Relaxed structures: In0.125Ga0.875As/In0.0625Al0.9375As0.75Sb0.25 on GaAs(001)

Each layer is strained to the substrate's lattice, and an alloy is one quasirandom cell.

Bulk In0.0625Al0.9375As0.75Sb0.25, strained in its (001) plane (15 Al, 12 As, 1 In and 4 Sb atoms), relaxed in r2SCAN+rVV10:
32
Lattice="7.9917 0 0 0 7.9917 0 0 0 11.933" pbc="T T T"
Al 4.106 3.993 0.683
Al 4.025 0.008 0.783
Al 7.86 3.895 0.768
In 7.989 0.076 0.868
Sb 2.007 3.984 2.247
As 5.962 3.978 2.272
As 2.125 0.011 2.356
As 5.882 0.007 2.352
Al 5.968 2.006 3.725
Al 5.977 5.978 3.709
Al 2.009 6.064 3.833
Al 2.023 1.928 3.85
As 4.046 1.997 5.21
As 7.942 1.986 5.193
As 4.042 5.995 5.214
As 7.939 6.007 5.191
Al 4.097 0.016 6.623
Al 7.874 0 6.643
Al 4.09 3.982 6.611
Al 7.889 3.998 6.628
Sb 2.005 0.026 8.176
As 5.969 0.026 8.165
Sb 2.016 3.976 8.158
As 5.966 3.978 8.156
Al 5.891 6.006 9.547
Al 5.967 1.995 9.641
Al 2.147 5.987 9.772
Al 2.01 2.014 9.859
As 7.923 2.06 11.127
Sb 7.947 5.929 11.124
As 4.054 1.975 11.217
As 4.088 6.021 11.227

A superlattice of the two layers (22 Al, 43 As, 20 Ga, 6 In and 5 Sb atoms), relaxed in r2SCAN:
96
Lattice="7.9917 0 0 0 7.9917 0 0 0 35.1657" pbc="T T T"
Ga 0.03 4.018 0.629
Ga 3.974 4.021 0.702
In 0.004 7.972 0.658
Ga 3.993 7.952 0.703
As 6.016 4.091 2.038
As 1.984 4 2.141
As 5.912 7.886 2.156
As 2.076 7.986 2.214
Ga 2.009 2.01 3.601
In 5.988 2.025 3.591
Ga 2.004 5.979 3.604
Ga 5.989 5.959 3.605
As 0.001 5.987 5.027
As 3.996 5.971 5.035
As 0.09 1.997 5.1
As 3.909 2.006 5.112
Ga 0.016 4.007 6.482
Ga 3.981 4.006 6.48
Ga 0.014 7.974 6.477
Ga 3.982 7.97 6.475
As 2.01 4.007 7.895
As 5.981 3.994 7.874
As 1.996 7.978 7.91
As 5.994 7.99 7.889
Ga 2.008 2.01 9.306
Ga 5.979 2.008 9.308
Ga 2.006 5.981 9.304
Ga 5.979 5.983 9.305
As 0.001 2.086 10.695
As 0.01 5.908 10.676
As 3.977 6.002 10.735
As 3.99 1.99 10.758
Ga 0.015 4.01 12.194
Ga 3.984 4.011 12.154
In 0.031 7.983 12.207
Ga 3.96 7.977 12.187
As 2.026 3.995 13.634
As 5.972 4.078 13.559
As 5.887 7.902 13.636
As 2.097 0.006 13.765
Ga 2.048 2.04 15.132
In 5.947 2.007 15.115
Ga 2.04 5.957 15.12
Ga 5.944 5.981 15.089
As 7.974 5.923 16.454
As 0.088 2.07 16.562
As 4.005 5.99 16.606
As 3.91 1.991 16.712
Al 4.059 4.015 18.045
Al 7.921 4.025 17.973
In 0.037 7.961 18.076
Al 3.969 7.964 18.101
As 6.012 4.005 19.498
Sb 1.97 4.033 19.585
As 5.91 7.985 19.571
As 2.092 7.969 19.672
Al 5.998 2.01 20.942
Al 5.983 5.985 20.969
Al 1.995 1.929 21.115
Al 2.003 6.075 21.182
As 4.058 2.002 22.428
As 7.93 1.988 22.466
As 4.065 5.999 22.498
As 7.917 6.012 22.488
Al 4.105 0.036 23.877
Al 7.865 0.008 23.918
Al 4.098 3.97 23.867
Al 7.882 3.996 23.903
Sb 2.008 0.032 25.43
As 5.966 0.034 25.429
Sb 2.022 3.974 25.419
As 5.963 3.975 25.424
Al 5.896 6.011 26.801
Al 5.973 1.993 26.899
Al 2.147 5.992 27.031
Al 2.007 2.011 27.122
As 7.917 2.055 28.391
Sb 7.945 5.929 28.392
As 4.064 1.965 28.458
As 4.097 6.034 28.473
Al 4.124 3.99 29.828
Al 4.043 0.014 29.973
Al 7.844 3.886 29.967
In 7.969 0.078 30.077
Sb 2.036 3.966 31.37
As 2.135 0.03 31.521
As 5.931 3.968 31.465
As 5.87 0.014 31.592
Al 2.035 6.046 32.929
Al 5.95 5.956 32.92
Al 2.064 1.949 33.013
Al 5.931 2.026 32.968
As 7.985 2.079 34.305
As 0.006 5.913 34.257
As 3.981 5.983 34.401
As 4.008 1.994 34.492
